Relaxed structures from a DFT study of Re on Ru's site at the basal ⟨a⟩ edge dislocation in Ru (P63/mmc)

They can include metastable forms and reference structures, such as a clean host or a free molecule. Learned potentials proposed many of the starting structures, and made any amorphous part.

The defect in the dipole's cell (ReRu743), relaxed in PBEsol with the first 506 atoms held:
744
Lattice="41.8698 0 0 0.0729 25.5336 2.3305 0 0 9.3219" pbc="T T T"
Ru 9.901 5.577 0.554
Ru 4.471 1.298 0.74
Ru 15.733 1.311 0.733
Ru 7.262 1.406 0.698
Ru 10.095 1.443 0.69
Ru 12.938 1.419 0.696
Ru 4.173 5.471 0.749
Ru 16.022 5.474 0.738
Ru 7.103 5.578 0.681
Ru 13.245 5.621 0.669
Ru 21.319 1.009 0.784
Ru 40.768 1.008 0.784
Ru 1.676 1.15 0.764
Ru 18.534 1.159 0.763
Ru 24.264 5.072 0.781
Ru 37.849 5.077 0.781
Ru 21.541 5.201 0.775
Ru 40.57 5.202 0.775
Ru 1.43 5.335 0.768
Ru 18.815 5.339 0.767
Ru 8.628 3.496 1.405
Ru 11.547 3.532 1.365
Ru 0.19 3.17 1.537
Ru 20.036 3.173 1.536
Ru 2.963 3.311 1.514
Ru 17.249 3.324 1.504
Ru 5.788 3.47 1.456
Ru 14.428 3.473 1.461
Ru 25.691 7.139 1.548
Ru 28.376 7.061 1.546
Ru 33.751 7.065 1.547
Ru 36.436 7.144 1.549
Ru 28.44 11.312 1.517
Ru 31.072 11.28 1.512
Ru 33.706 11.315 1.518
Ru 25.809 11.398 1.529
Ru 36.339 11.405 1.531
Ru 23.187 11.537 1.545
Ru 38.963 11.541 1.546
Ru 23.013 7.254 1.551
Ru 39.115 7.257 1.551
Ru 20.35 7.39 1.56
Ru 41.782 7.389 1.557
Ru 2.553 7.53 1.575
Ru 17.712 7.539 1.58
Ru 5.15 7.698 1.622
Ru 15.136 7.723 1.636
Ru 20.576 11.691 1.563
Ru 41.578 11.687 1.561
Ru 2.316 11.837 1.58
Ru 17.971 11.848 1.583
Ru 4.92 11.984 1.602
Ru 15.368 11.998 1.605
Ru 7.533 12.089 1.621
Ru 10.146 12.115 1.636
Ru 12.755 12.094 1.623
Ru 20.738 16.004 1.55
Ru 41.43 16 1.55
Ru 2.19 16.139 1.56
Ru 18.112 16.15 1.561
Ru 4.835 16.262 1.568
Ru 7.493 16.35 1.574
Ru 15.468 16.273 1.569
Ru 10.153 16.38 1.577
Ru 12.812 16.356 1.575
Ru 7.663 7.888 1.708
Ru 12.62 7.874 1.74
Ru 10.159 7.818 1.769
Ru 11.422 5.6 2.842
Ru 8.68 5.588 2.918
Ru 8.665 1.425 3.028
Ru 11.523 1.447 3.008
Ru 14.332 1.374 3.049
Ru 5.598 5.536 3.048
Ru 0.287 1.079 3.105
Ru 19.927 1.083 3.104
Ru 3.072 1.224 3.084
Ru 17.135 1.235 3.081
Ru 5.876 1.366 3.051
Ru 22.904 5.135 3.109
Ru 39.209 5.138 3.109
Ru 0.062 5.268 3.103
Ru 20.179 5.269 3.102
Ru 2.804 5.402 3.094
Ru 17.424 5.408 3.087
Ru 14.637 5.551 3.055
Ru 28.409 9.181 3.082
Ru 31.069 9.156 3.08
Ru 33.728 9.185 3.083
Ru 25.753 9.265 3.088
Ru 36.386 9.271 3.089
Ru 23.11 9.389 3.096
Ru 39.031 9.393 3.096
Ru 20.483 9.535 3.108
Ru 41.662 9.532 3.106
Ru 2.405 9.682 3.123
Ru 17.877 9.694 3.126
Ru 23.251 13.691 3.074
Ru 38.906 13.695 3.076
Ru 20.646 13.848 3.094
Ru 41.514 13.845 3.095
Ru 2.259 13.991 3.11
Ru 18.035 14.002 3.112
Ru 4.883 14.128 3.126
Ru 15.413 14.139 3.127
Ru 7.516 14.218 3.138
Ru 12.781 14.225 3.141
Ru 10.149 14.255 3.145
Ru 20.871 18.149 3.099
Ru 41.309 18.143 3.099
Ru 2.106 18.274 3.105
Ru 18.208 18.285 3.106
Ru 4.784 18.389 3.108
Ru 15.529 18.399 3.109
Ru 7.47 18.469 3.11
Ru 10.157 18.503 3.111
Ru 12.845 18.476 3.11
Ru 1.918 22.499 3.104
Ru 18.419 22.509 3.104
Ru 4.67 22.621 3.091
Ru 15.664 22.633 3.09
Ru 7.418 22.709 3.08
Ru 10.166 22.745 3.076
Ru 12.916 22.717 3.08
Ru 4.992 9.849 3.151
Ru 15.295 9.866 3.158
Ru 7.577 9.971 3.202
Ru 10.145 9.992 3.228
Ru 12.716 9.982 3.209
Ru 10.095 3.496 3.707
Ru 12.965 3.523 3.729
Ru 4.374 3.387 3.818
Ru 15.847 3.402 3.819
Ru 7.219 3.535 3.766
Ru 29.757 11.286 3.844
Ru 32.388 11.289 3.843
Ru 6.004 24.78 3.836
Ru 14.339 24.794 3.835
Ru 8.776 24.852 3.818
Ru 11.563 24.857 3.816
Ru 21.42 3.101 3.875
Ru 40.679 3.101 3.876
Ru 1.574 3.241 3.858
Ru 18.645 3.248 3.851
Ru 29.719 7.038 3.877
Ru 32.407 7.041 3.877
Ru 27.032 7.095 3.877
Ru 35.094 7.098 3.878
Ru 24.351 7.192 3.88
Ru 37.776 7.198 3.88
Ru 21.679 7.32 3.885
Ru 40.451 7.322 3.884
Ru 1.236 7.458 3.894
Ru 19.028 7.463 3.896
Ru 3.858 7.61 3.922
Ru 16.419 7.627 3.931
Ru 27.124 11.348 3.852
Ru 35.023 11.35 3.854
Ru 24.496 11.463 3.868
Ru 37.652 11.47 3.869
Ru 21.881 11.614 3.884
Ru 40.271 11.614 3.884
Ru 1.012 11.762 3.901
Ru 19.273 11.769 3.903
Ru 3.618 11.914 3.922
Ru 16.671 11.926 3.925
Ru 6.225 12.043 3.942
Ru 14.065 12.057 3.946
Ru 22.046 15.927 3.871
Ru 40.121 15.926 3.873
Ru 0.873 16.07 3.886
Ru 19.427 16.079 3.886
Ru 3.511 16.205 3.895
Ru 16.792 16.215 3.895
Ru 6.163 16.311 3.901
Ru 14.141 16.321 3.902
Ru 8.823 16.374 3.906
Ru 11.482 16.376 3.906
Ru 0.649 20.329 3.881
Ru 19.677 20.339 3.882
Ru 3.369 20.455 3.876
Ru 16.955 20.466 3.876
Ru 6.086 20.557 3.871
Ru 8.803 20.618 3.868
Ru 11.521 20.618 3.868
Ru 14.239 20.567 3.871
Ru 0.451 24.524 3.873
Ru 19.899 24.53 3.872
Ru 3.228 24.663 3.855
Ru 17.116 24.674 3.852
Ru 6.408 7.809 3.983
Ru 13.884 7.835 4.021
Ru 8.841 12.116 3.961
Ru 11.449 12.112 3.962
Ru 8.9 7.882 4.086
Ru 11.399 7.853 4.086
Ru 10.269 5.571 5.209
Ru 13.051 5.58 5.301
Ru 21.319 1.009 5.445
Ru 40.768 1.008 5.445
Ru 1.677 1.151 5.426
Ru 18.533 1.158 5.423
Ru 4.471 1.296 5.399
Ru 15.732 1.314 5.398
Ru 7.263 1.408 5.362
Ru 10.099 1.441 5.35
Ru 12.938 1.415 5.354
Ru 24.264 5.072 5.442
Ru 37.85 5.078 5.442
Ru 21.542 5.2 5.436
Ru 40.57 5.203 5.437
Ru 1.424 5.335 5.429
Ru 18.805 5.34 5.428
Ru 4.2 5.466 5.408
Ru 16.055 5.485 5.403
Ru 6.974 5.611 5.356
Ru 27.08 9.217 5.416
Ru 29.738 9.161 5.411
Ru 32.398 9.161 5.412
Ru 35.058 9.222 5.416
Ru 24.429 9.324 5.422
Ru 37.711 9.328 5.423
Ru 21.794 9.461 5.431
Ru 40.349 9.462 5.431
Ru 1.101 9.605 5.444
Ru 19.177 9.613 5.447
Ru 24.552 13.614 5.393
Ru 21.949 13.77 5.415
Ru 40.21 13.77 5.416
Ru 0.951 13.918 5.433
Ru 19.341 13.926 5.434
Ru 3.57 14.062 5.449
Ru 0.77 18.21 5.434
Ru 19.542 18.219 5.433
Ru 3.444 18.335 5.437
Ru 16.87 18.346 5.438
Ru 6.126 18.435 5.439
Ru 14.188 18.442 5.44
Ru 8.813 18.493 5.441
Ru 11.502 18.498 5.441
Ru 0.54 22.431 5.442
Ru 19.799 22.439 5.442
Ru 3.295 22.563 5.428
Ru 17.041 22.574 5.428
Ru 6.044 22.671 5.416
Ru 8.793 22.734 5.408
Ru 11.54 22.739 5.406
Ru 14.29 22.681 5.415
Ru 3.703 9.761 5.466
Ru 16.585 9.782 5.469
Ru 6.28 9.925 5.505
Ru 14.003 9.938 5.516
Ru 16.725 14.076 5.45
Ru 6.198 14.183 5.463
Ru 8.833 14.246 5.474
Ru 14.098 14.19 5.466
Ru 11.465 14.251 5.474
Ru 8.864 9.995 5.552
Ru 11.425 9.997 5.553
Ru 8.654 3.524 6.037
Ru 5.778 3.46 6.131
Ru 11.563 3.492 6.06
Ru 14.411 3.491 6.104
Ru 10.173 24.868 6.145
Ru 0.189 3.17 6.199
Ru 20.034 3.174 6.195
Ru 2.968 3.313 6.171
Ru 17.253 3.323 6.17
Ru 25.691 7.139 6.209
Ru 28.375 7.061 6.207
Ru 33.75 7.065 6.208
Ru 36.436 7.144 6.209
Ru 23.013 7.254 6.212
Ru 39.115 7.258 6.212
Ru 20.35 7.39 6.219
Ru 41.782 7.389 6.219
Ru 2.556 7.528 6.234
Ru 17.717 7.541 6.242
Ru 28.44 11.312 6.177
Ru 31.072 11.28 6.172
Ru 33.706 11.316 6.179
Ru 25.809 11.4 6.19
Ru 36.338 11.404 6.192
Ru 23.187 11.538 6.206
Ru 38.963 11.541 6.207
Ru 20.576 11.691 6.224
Ru 41.578 11.687 6.222
Ru 2.316 11.837 6.241
Ru 17.971 11.849 6.244
Ru 20.739 16.005 6.21
Ru 41.43 15.999 6.211
Ru 2.19 16.139 6.221
Ru 18.112 16.15 6.222
Ru 4.835 16.262 6.229
Ru 7.493 16.349 6.235
Ru 15.468 16.273 6.23
Ru 10.152 16.38 6.238
Ru 12.812 16.356 6.235
Ru 2.01 20.394 6.209
Ru 18.316 20.404 6.209
Ru 4.727 20.509 6.204
Ru 15.597 20.52 6.204
Ru 7.445 20.594 6.2
Ru 10.162 20.626 6.198
Ru 12.879 20.6 6.2
Ru 1.84 24.595 6.194
Ru 18.507 24.604 6.193
Ru 4.617 24.726 6.174
Ru 15.727 24.736 6.174
Ru 7.388 24.823 6.159
Ru 12.949 24.831 6.153
Ru 5.148 7.696 6.282
Ru 15.139 7.734 6.302
Ru 4.92 11.984 6.263
Ru 15.369 11.998 6.266
Ru 7.533 12.088 6.28
Ru 10.145 12.115 6.297
Ru 12.755 12.094 6.286
Ru 10.139 7.82 6.431
Ru 7.669 7.877 6.381
Ru 12.633 7.89 6.387
Ru 8.727 5.606 7.514
Ru 11.46 5.591 7.553
Ru 3.073 1.223 7.745
Ru 17.135 1.237 7.741
Ru 5.872 1.363 7.715
Ru 8.673 1.441 7.674
Ru 11.529 1.432 7.689
Ru 14.325 1.382 7.705
Ru 5.578 5.539 7.727
Ru 14.614 5.551 7.693
Ru 28.409 9.181 7.743
Ru 31.068 9.156 7.74
Ru 33.728 9.184 7.744
Ru 25.753 9.266 7.749
Ru 23.251 13.691 7.735
Ru 38.906 13.695 7.737
Ru 7.418 22.709 7.742
Ru 10.167 22.744 7.737
Ru 12.915 22.716 7.74
Ru 0.286 1.079 7.766
Ru 19.926 1.083 7.765
Ru 22.904 5.135 7.77
Ru 39.209 5.138 7.77
Ru 0.06 5.268 7.764
Ru 20.178 5.269 7.763
Ru 2.807 5.401 7.752
Ru 17.427 5.41 7.752
Ru 36.386 9.271 7.75
Ru 23.109 9.389 7.757
Ru 39.031 9.393 7.757
Ru 20.483 9.535 7.768
Ru 41.662 9.532 7.768
Ru 2.405 9.682 7.783
Ru 17.878 9.694 7.788
Ru 4.992 9.846 7.812
Ru 15.296 9.871 7.82
Ru 20.646 13.849 7.755
Ru 41.515 13.844 7.756
Ru 2.259 13.991 7.771
Ru 18.035 14.002 7.772
Ru 4.883 14.127 7.786
Ru 15.413 14.14 7.789
Ru 7.516 14.219 7.8
Ru 12.781 14.225 7.801
Ru 10.149 14.255 7.806
Ru 20.871 18.149 7.758
Ru 41.309 18.143 7.761
Ru 2.105 18.275 7.767
Ru 18.207 18.285 7.767
Ru 4.785 18.389 7.769
Ru 15.53 18.399 7.77
Ru 7.469 18.47 7.771
Ru 10.158 18.503 7.772
Ru 12.845 18.476 7.771
Ru 1.919 22.499 7.765
Ru 18.419 22.508 7.765
Ru 4.671 22.622 7.751
Ru 15.664 22.633 7.752
Ru 7.572 9.978 7.861
Ru 10.147 9.992 7.889
Ru 12.711 9.979 7.872
Ru 7.233 3.523 8.403
Ru 10.09 3.501 8.373
Ru 12.978 3.547 8.415
Ru 21.419 3.101 8.536
Ru 40.678 3.101 8.538
Ru 1.576 3.241 8.517
Ru 18.647 3.249 8.515
Ru 4.365 3.387 8.488
Ru 15.836 3.402 8.469
Ru 29.719 7.039 8.538
Ru 32.407 7.04 8.538
Ru 27.032 7.094 8.539
Ru 35.094 7.1 8.539
Ru 24.351 7.193 8.541
Ru 37.776 7.197 8.541
Ru 21.679 7.32 8.545
Ru 40.451 7.322 8.545
Ru 27.124 11.346 8.514
Ru 29.757 11.287 8.504
Ru 32.388 11.287 8.505
Ru 35.023 11.352 8.515
Ru 24.496 11.464 8.529
Ru 37.652 11.469 8.53
Ru 21.881 11.613 8.545
Ru 40.271 11.614 8.545
Ru 22.045 15.927 8.533
Ru 40.12 15.926 8.534
Ru 0.873 16.071 8.547
Ru 19.428 16.078 8.547
Ru 0.649 20.33 8.542
Ru 19.678 20.338 8.543
Ru 3.37 20.455 8.537
Ru 16.956 20.466 8.537
Ru 6.086 20.557 8.532
Ru 8.803 20.615 8.529
Ru 11.521 20.622 8.529
Ru 14.238 20.566 8.532
Ru 0.45 24.524 8.534
Ru 19.899 24.531 8.533
Ru 3.229 24.663 8.515
Ru 17.116 24.675 8.513
Ru 6.003 24.781 8.498
Ru 8.778 24.85 8.479
Ru 14.338 24.793 8.495
Ru 11.565 24.858 8.479
Ru 1.237 7.458 8.554
Ru 19.03 7.463 8.559
Ru 3.858 7.607 8.583
Ru 16.42 7.631 8.595
Ru 1.012 11.762 8.562
Ru 19.273 11.769 8.564
Ru 3.618 11.912 8.583
Ru 16.671 11.928 8.587
Ru 6.224 12.047 8.604
Ru 8.841 12.112 8.62
Ru 11.449 12.118 8.625
Ru 14.064 12.053 8.607
Ru 3.511 16.204 8.556
Ru 16.792 16.216 8.557
Ru 6.163 16.312 8.562
Ru 14.141 16.32 8.564
Ru 8.823 16.373 8.567
Ru 11.483 16.377 8.567
Ru 6.411 7.811 8.66
Ru 13.888 7.837 8.66
Ru 8.905 7.877 8.739
Ru 11.405 7.865 8.753
Ru 27.08 9.218 10.076
Ru 29.738 9.159 10.072
Ru 32.398 9.162 10.073
Ru 35.058 9.221 10.077
Ru 24.429 9.323 10.083
Ru 37.71 9.328 10.084
Ru 21.794 9.461 10.093
Ru 40.349 9.461 10.092
Ru 1.102 9.605 10.105
Ru 19.177 9.613 10.107
Ru 3.701 9.763 10.126
Ru 16.581 9.779 10.133
Ru 24.551 13.611 10.053
Ru 21.949 13.771 10.076
Ru 40.21 13.77 10.077
Ru 0.951 13.918 10.094
Ru 19.341 13.926 10.095
Ru 3.57 14.063 10.11
Ru 16.725 14.075 10.112
Ru 6.198 14.181 10.124
Ru 8.833 14.248 10.134
Ru 11.465 14.249 10.136
Ru 14.098 14.192 10.126
Ru 0.77 18.21 10.094
Ru 19.542 18.219 10.095
Ru 3.444 18.335 10.098
Ru 16.87 18.346 10.099
Ru 6.126 18.434 10.101
Ru 14.188 18.444 10.101
Ru 8.813 18.495 10.102
Ru 11.502 18.497 10.102
Ru 0.54 22.431 10.102
Ru 19.8 22.439 10.104
Ru 3.295 22.563 10.089
Ru 17.041 22.575 10.089
Ru 6.044 22.671 10.077
Ru 8.793 22.735 10.068
Ru 11.541 22.739 10.069
Ru 14.289 22.68 10.076
Ru 6.283 9.923 10.167
Ru 14.004 9.938 10.177
Ru 8.863 10.001 10.21
Ru 11.424 9.991 10.218
Ru 4.617 24.724 10.837
Ru 15.725 24.739 10.833
Ru 7.392 24.823 10.816
Ru 12.953 24.833 10.817
Ru 10.167 24.869 10.807
Ru 2.01 20.394 10.87
Ru 18.316 20.404 10.87
Ru 4.728 20.509 10.865
Ru 15.597 20.52 10.865
Ru 7.445 20.593 10.861
Ru 10.162 20.626 10.859
Ru 12.88 20.6 10.861
Ru 1.84 24.595 10.855
Ru 18.506 24.604 10.854
Ru 26.881 0.745 0.821
Ru 29.659 0.681 0.84
Ru 32.438 0.688 0.839
Ru 35.216 0.755 0.818
Ru 24.103 0.864 0.803
Ru 37.99 0.871 0.802
Ru 29.699 4.914 0.788
Ru 32.416 4.919 0.788
Ru 26.981 4.971 0.785
Ru 35.134 4.978 0.785
Ru 31.074 15.54 1.431
Ru 28.51 15.555 1.448
Ru 31.063 7.033 1.546
Ru 33.649 15.553 1.46
Ru 25.925 15.668 1.499
Ru 36.229 15.688 1.506
Ru 23.344 15.845 1.531
Ru 38.816 15.85 1.535
Ru 28.304 2.821 1.577
Ru 31.052 2.793 1.58
Ru 33.802 2.827 1.575
Ru 25.555 2.905 1.565
Ru 36.548 2.912 1.566
Ru 22.799 3.03 1.552
Ru 39.301 3.034 1.553
Ru 28.586 17.641 2.94
Ru 31.079 17.693 2.895
Ru 33.551 17.655 2.943
Ru 28.466 13.442 3.033
Ru 31.077 13.417 3.023
Ru 33.689 13.445 3.038
Ru 26.082 17.806 3.018
Ru 36.071 17.838 3.037
Ru 25.493 0.801 3.142
Ru 36.602 0.808 3.142
Ru 22.711 0.935 3.124
Ru 39.379 0.938 3.123
Ru 28.34 4.937 3.117
Ru 31.057 4.91 3.119
Ru 33.775 4.941 3.117
Ru 25.622 5.017 3.113
Ru 36.492 5.024 3.114
Ru 25.852 13.54 3.052
Ru 36.301 13.549 3.055
Ru 23.504 17.998 3.077
Ru 38.664 18.004 3.085
Ru 23.966 22.216 3.148
Ru 38.253 22.22 3.146
Ru 21.185 22.365 3.123
Ru 41.03 22.362 3.119
Ru 28.27 0.704 3.163
Ru 31.047 0.669 3.172
Ru 33.833 0.712 3.156
Ru 26.809 22.048 3.214
Ru 35.443 22.078 3.186
Ru 29.673 22.039 3.261
Ru 32.553 22.004 3.282
Ru 29.797 15.536 3.766
Ru 32.358 15.536 3.768
Ru 27.218 15.601 3.804
Ru 34.941 15.61 3.815
Ru 24.637 15.757 3.85
Ru 29.678 2.798 3.91
Ru 32.427 2.801 3.908
Ru 26.929 2.856 3.902
Ru 35.175 2.864 3.901
Ru 24.178 2.964 3.89
Ru 37.924 2.97 3.89
Ru 37.518 15.772 3.853
Ru 25.165 20.053 3.914
Ru 37.02 20.068 3.909
Ru 22.414 20.2 3.89
Ru 39.796 20.197 3.889
Ru 25.488 24.224 3.918
Ru 36.748 24.24 3.918
Ru 22.685 24.381 3.895
Ru 39.542 24.382 3.892
Ru 34.247 19.927 3.959
Ru 28.167 19.958 4.007
Ru 28.284 24.12 3.961
Ru 31.122 24.099 3.969
Ru 33.954 24.124 3.951
Ru 30.956 19.95 4.103
Ru 32.317 17.648 5.235
Ru 29.822 17.674 5.238
Ru 27.338 17.703 5.3
Ru 34.81 17.727 5.338
Ru 29.698 4.918 5.449
Ru 32.417 4.916 5.449
Ru 26.981 4.971 5.446
Ru 35.133 4.977 5.446
Ru 29.771 13.423 5.357
Ru 32.381 13.417 5.358
Ru 27.156 13.48 5.373
Ru 34.997 13.49 5.377
Ru 37.603 13.619 5.396
Ru 24.802 17.913 5.389
Ru 37.362 17.924 5.396
Ru 22.193 18.076 5.423
Ru 39.985 18.074 5.424
Ru 26.881 0.743 5.482
Ru 29.653 0.681 5.5
Ru 32.447 0.687 5.498
Ru 35.217 0.756 5.48
Ru 24.103 0.864 5.465
Ru 37.991 0.87 5.463
Ru 34.015 22.002 5.548
Ru 25.371 22.137 5.497
Ru 36.849 22.148 5.498
Ru 22.573 22.291 5.466
Ru 39.646 22.291 5.46
Ru 28.246 22.01 5.585
Ru 31.128 22.037 5.602
Ru 31.076 15.539 6.092
Ru 28.504 15.552 6.111
Ru 33.645 15.562 6.119
Ru 28.304 2.82 6.237
Ru 31.053 2.791 6.24
Ru 33.801 2.827 6.237
Ru 25.555 2.905 6.227
Ru 36.55 2.913 6.226
Ru 22.8 3.03 6.213
Ru 39.301 3.034 6.214
Ru 31.063 7.033 6.207
Ru 25.926 15.674 6.162
Ru 36.229 15.686 6.168
Ru 23.345 15.845 6.193
Ru 38.816 15.85 6.195
Ru 23.795 20.131 6.23
Ru 38.416 20.131 6.224
Ru 21.039 20.27 6.216
Ru 41.159 20.263 6.216
Ru 24.084 24.304 6.236
Ru 38.149 24.31 6.234
Ru 21.291 24.456 6.213
Ru 40.932 24.454 6.213
Ru 26.574 19.985 6.262
Ru 35.63 19.997 6.268
Ru 29.697 24.084 6.309
Ru 32.556 24.109 6.288
Ru 26.887 24.163 6.268
Ru 35.348 24.17 6.266
Ru 32.563 19.954 6.376
Ru 29.803 19.936 6.461
Ru 33.556 17.647 7.614
Ru 28.602 17.662 7.581
Ru 31.059 17.688 7.553
Ru 28.465 13.442 7.695
Ru 31.075 13.416 7.684
Ru 33.689 13.444 7.697
Ru 25.852 13.541 7.713
Ru 36.301 13.549 7.716
Ru 26.085 17.817 7.687
Ru 36.069 17.836 7.699
Ru 23.509 18 7.739
Ru 38.667 18.001 7.743
Ru 28.265 0.707 7.818
Ru 31.052 0.664 7.829
Ru 33.83 0.717 7.819
Ru 25.493 0.799 7.806
Ru 36.604 0.81 7.801
Ru 22.712 0.935 7.785
Ru 39.379 0.938 7.784
Ru 28.34 4.937 7.778
Ru 31.057 4.909 7.78
Ru 33.775 4.941 7.778
Ru 25.622 5.018 7.775
Ru 36.492 5.024 7.774
Ru 23.968 22.215 7.813
Ru 38.258 22.222 7.802
Ru 21.183 22.366 7.782
Ru 41.029 22.361 7.781
Ru 32.6 22.037 7.911
Ru 26.796 22.064 7.855
Ru 35.429 22.065 7.859
Ru 29.672 21.994 7.953
Ru 29.795 15.539 8.425
Ru 32.359 15.53 8.433
Ru 27.216 15.599 8.465
Ru 34.938 15.611 8.475
Ru 24.64 15.76 8.508
Ru 37.52 15.77 8.515
Ru 39.79 20.196 8.55
Ru 29.679 2.796 8.569
Ru 32.425 2.799 8.57
Ru 26.929 2.857 8.563
Ru 35.176 2.865 8.562
Ru 24.179 2.964 8.55
Ru 37.924 2.97 8.551
Ru 27.967 19.91 8.645
Ru 34.115 19.957 8.638
Ru 25.197 20.066 8.578
Ru 37.049 20.063 8.569
Ru 22.405 20.199 8.551
Ru 28.285 24.117 8.618
Ru 31.123 24.087 8.624
Ru 33.959 24.133 8.617
Ru 25.486 24.226 8.583
Ru 36.749 24.236 8.576
Ru 22.685 24.38 8.554
Ru 39.543 24.383 8.554
Ru 31.339 19.943 8.747
Ru 29.82 17.669 9.887
Ru 32.307 17.654 9.906
Ru 29.772 13.416 10.016
Ru 32.381 13.422 10.021
Ru 27.157 13.484 10.034
Ru 34.998 13.486 10.036
Ru 27.334 17.7 9.986
Ru 34.806 17.723 9.984
Ru 24.802 17.909 10.046
Ru 37.604 13.62 10.058
Ru 37.361 17.926 10.057
Ru 22.191 18.076 10.082
Ru 39.983 18.074 10.086
Ru 22.573 22.291 10.124
Ru 39.642 22.292 10.123
Ru 28.244 21.99 10.216
Ru 33.996 22.02 10.225
Ru 25.377 22.136 10.17
Ru 36.861 22.146 10.152
Re 31.125 22.013 10.264
Ru 26.61 19.99 10.946
Ru 35.633 19.999 10.912
Ru 23.79 20.128 10.888
Ru 38.416 20.13 10.889
Ru 21.042 20.27 10.877
Ru 41.158 20.263 10.876
Ru 26.895 24.154 10.933
Ru 35.35 24.173 10.924
Ru 24.082 24.303 10.898
Ru 38.148 24.311 10.895
Ru 21.292 24.456 10.874
Ru 40.932 24.453 10.874
Ru 29.695 24.099 10.95
Ru 32.543 24.089 10.963
Ru 29.744 19.944 11.078
Ru 32.564 19.938 11.091
